Relaxed structures from a DFT study of the aqueous equilibrium [TaO(OH)3(H2O)2] + C4H6O4 ⇌ [TaO(C4H5O4)(OH)2(H2O)2] + H2O; ligand, in any protonation state: succinate

They can include metastable forms and fragments. Learned potentials proposed many of the starting structures.

A dissolved species (4 C, 11 H, 9 O and 1 Ta atoms, singlet), relaxed in B3LYP-D4 in a continuum of water:
25
pbc="F F F"
Ta -0.404 -1.56 -1.512
O 0.135 -1.017 0.425
C -0.387 -0.509 1.494
O -1.596 -0.616 1.766
C 0.557 0.208 2.433
C 1.804 0.78 1.771
C 1.51 1.793 0.698
O 0.391 2.138 0.346
O 2.611 2.299 0.147
H 0.863 -0.531 3.193
H -0.015 0.984 2.96
H 2.445 1.269 2.521
H 2.423 -0.009 1.315
O -1.543 -1.662 -3.094
O 1.198 -0.738 -2.261
O 0.138 -3.239 -1.445
O -1.159 0.712 -1.474
O -2.315 -1.811 -0.416
H 2.368 2.947 -0.542
H -0.679 1.281 -0.833
H -2.258 -1.365 0.488
H -2.102 0.844 -1.291
H -2.069 -0.897 -3.374
H 1.21 0.21 -2.461
H -3.127 -1.51 -0.856

A dissolved species (4 C, 9 H, 8 O and 1 Ta atoms, singlet), relaxed in B3LYP-D4 in a continuum of water:
22
pbc="F F F"
Ta -1.512 -0.195 -0.189
O -0.127 1.083 -0.98
C 0.938 1.803 -0.702
O 1.418 2.567 -1.535
C 1.538 1.635 0.683
C 2.245 0.282 0.876
C 1.365 -0.923 0.636
O 0.092 -0.769 0.93
O 1.794 -1.981 0.181
H 2.265 2.441 0.844
H 0.732 1.742 1.424
H 3.13 0.193 0.231
H 2.599 0.216 1.919
O -2.209 1.261 0.839
O -2.501 -1.551 0.732
O -2.659 -0.076 -1.712
O -0.523 -1.751 -1.511
H 0.214 -2.262 -1.116
H -2.254 -2.054 1.522
H -1.077 -2.371 -2.013
H -2.591 -0.457 -2.6
H -2.874 1.165 1.539

A dissolved species (4 C, 9 H, 8 O and 1 Ta atoms, singlet), relaxed in B3LYP-D4 in a continuum of water:
22
pbc="F F F"
Ta 1.289 0.052 1.981
O 0.973 -0.519 -0.172
C -0.204 -0.965 0.035
O -0.592 -1.011 1.244
C -1.087 -1.388 -1.101
C -0.984 -0.469 -2.315
C -1.327 0.969 -2.017
O -1.449 1.442 -0.897
O -1.47 1.703 -3.119
H -2.119 -1.459 -0.733
H -0.771 -2.402 -1.397
H -1.638 -0.823 -3.125
H 0.039 -0.468 -2.73
O 3.023 0.873 1.87
O 1.993 -1.733 2.093
O 0.307 1.594 1.382
O 0.746 0.144 3.818
H -1.656 2.631 -2.878
H 3.138 1.819 1.685
H 1.928 -2.547 1.573
H -0.309 1.715 0.636
H 0.17 0.843 4.166

A dissolved species (4 C, 11 H, 9 O and 1 Ta atoms, singlet), relaxed in B3LYP-D4 in a continuum of water:
25
pbc="F F F"
Ta -0.716 1.476 -1.397
O 0.839 -2.617 -1.244
C 0.641 -2.57 -0.04
O -0.493 -3.008 0.51
C 1.642 -2.071 0.975
C 1.088 -1.055 1.979
C 0.479 0.139 1.305
O 0.091 0.038 0.123
O 0.359 1.233 1.982
H 2.004 -2.952 1.53
H 2.491 -1.649 0.423
H 0.297 -1.5 2.608
H 1.878 -0.718 2.666
O -1.376 2.665 -2.762
O 1.08 2.24 -1.388
O -0.26 -0.03 -2.528
O -0.854 2.645 0.326
O -2.466 0.808 -0.864
H 0.111 -0.877 -2.224
H -2.305 2.669 -3.042
H -2.975 0.916 -0.049
H -1.755 2.758 0.665
H -1.095 -3.329 -0.188
H -0.147 1.94 1.365
H 1.441 2.851 -0.73

A dissolved species with 12 outer waters (4 C, 35 H, 21 O and 1 Ta atoms, singlet), relaxed in B3LYP-D4 in a continuum of water:
61
pbc="F F F"
Ta 0.633 -2.045 0.142
O 0.722 -1.634 2.186
C 0.051 -1.037 3.119
O -1.176 -0.842 3.041
C 0.843 -0.609 4.335
C 2.198 0.014 4.003
C 2.085 1.216 3.102
O 1.029 1.511 2.535
O 3.186 1.907 2.949
H 1.009 -1.515 4.942
H 0.224 0.076 4.928
H 2.728 0.31 4.921
H 2.857 -0.706 3.49
O 0.086 -1.805 -1.697
O 2.508 -1.65 -0.128
O 0.625 -3.827 0.239
O 0.353 0.296 0.17
O -1.52 -1.92 0.645
H 3.061 2.656 2.256
H 0.46 0.707 1.055
H -1.651 -1.472 1.524
H -0.528 0.611 -0.178
H 0.198 -0.98 -2.242
H 2.758 -0.994 -0.826
H -2.206 -1.608 -0.004
O -0.444 2.604 -2.416
H -0.91 3.275 -2.936
H -1.111 2.225 -1.794
O 3.025 0.084 -2.238
H 2.235 -0.054 -2.798
H 2.848 0.964 -1.841
O -2.023 1.201 -0.674
H -2.321 1.375 0.253
H -2.528 0.415 -0.979
O 2.949 3.745 1.145
H 2.297 4.409 1.42
H 2.546 3.299 0.353
O -1.996 -2.997 -2.836
H -1.18 -2.581 -2.446
H -1.988 -3.882 -2.41
O 1.923 2.336 -0.934
H 1.455 1.592 -0.493
H 1.226 2.69 -1.526
O -1.361 -5.202 -1.185
H -0.672 -4.732 -0.656
H -2.033 -5.461 -0.537
O -0.458 3.643 1.658
H 0.243 3.007 1.917
H -0.356 3.74 0.699
O -3.274 -1.205 -1.261
H -4.214 -1.373 -1.099
H -2.969 -1.889 -1.915
O -2.427 1.66 1.994
H -1.766 2.389 1.966
H -1.96 0.906 2.401
O -1.469 -1.214 -5.001
H -1.756 -1.919 -4.384
H -2.277 -0.719 -5.205
O 0.405 0.169 -3.468
H -0.262 -0.215 -4.083
H 0.069 1.055 -3.201

A dissolved species with 12 outer waters (4 C, 35 H, 21 O and 1 Ta atoms, singlet), relaxed in B3LYP-D4 in a continuum of water:
61
pbc="F F F"
Ta 0.845 -0.659 -1.112
O 1.608 -0.568 0.833
C 1.285 -0.836 2.054
O 0.395 -1.656 2.353
C 2.045 -0.103 3.135
C 2.603 1.248 2.709
C 1.569 2.21 2.179
O 0.353 2.005 2.213
O 2.085 3.302 1.665
H 2.881 -0.758 3.434
H 1.387 -0.017 4.01
H 3.095 1.741 3.564
H 3.379 1.141 1.938
O -0.472 -0.691 -2.524
O 1.794 0.959 -1.606
O 1.988 -1.902 -1.714
O -0.691 0.799 -0.11
O -0.416 -2.118 -0.082
H 1.371 3.917 1.262
H -0.462 1.148 0.775
H -0.29 -2.094 0.909
H -1.651 0.505 -0.094
H -1.276 -0.106 -2.616
H 1.31 1.812 -1.655
H -1.369 -2.297 -0.31
O -1.866 3.371 -3.603
H -1.517 3.383 -4.509
H -2.497 4.108 -3.566
O -0.069 3.1 -1.504
H -0.482 2.341 -1.034
H -0.653 3.271 -2.276
O 0.907 -4.373 -2.404
H 1.321 -3.515 -2.143
H 0.818 -4.864 -1.573
O -2.885 -2.644 -0.936
H -2.514 -2.948 -1.809
H -3.323 -3.412 -0.54
O 5.059 -1.45 1.449
H 4.489 -2.102 0.977
H 5.735 -1.204 0.801
O 0.413 4.862 0.463
H -0.406 5.032 0.954
H 0.15 4.286 -0.305
O 3.409 -3.28 0.19
H 2.911 -2.804 -0.52
H 3.912 -3.966 -0.273
O -1.502 -3.16 -3.203
H -0.741 -3.728 -2.944
H -1.131 -2.253 -3.093
O -3.215 0.041 -0.196
H -3.214 -0.918 -0.405
H -3.565 0.133 0.727
O -2.684 0.782 -2.847
H -2.466 1.714 -3.06
H -3.033 0.778 -1.933
O -3.946 0.304 2.403
H -4.365 1.149 2.625
H -3.055 0.334 2.839
O -1.466 0.28 3.551
H -1.041 -0.568 3.324
H -0.853 0.938 3.162
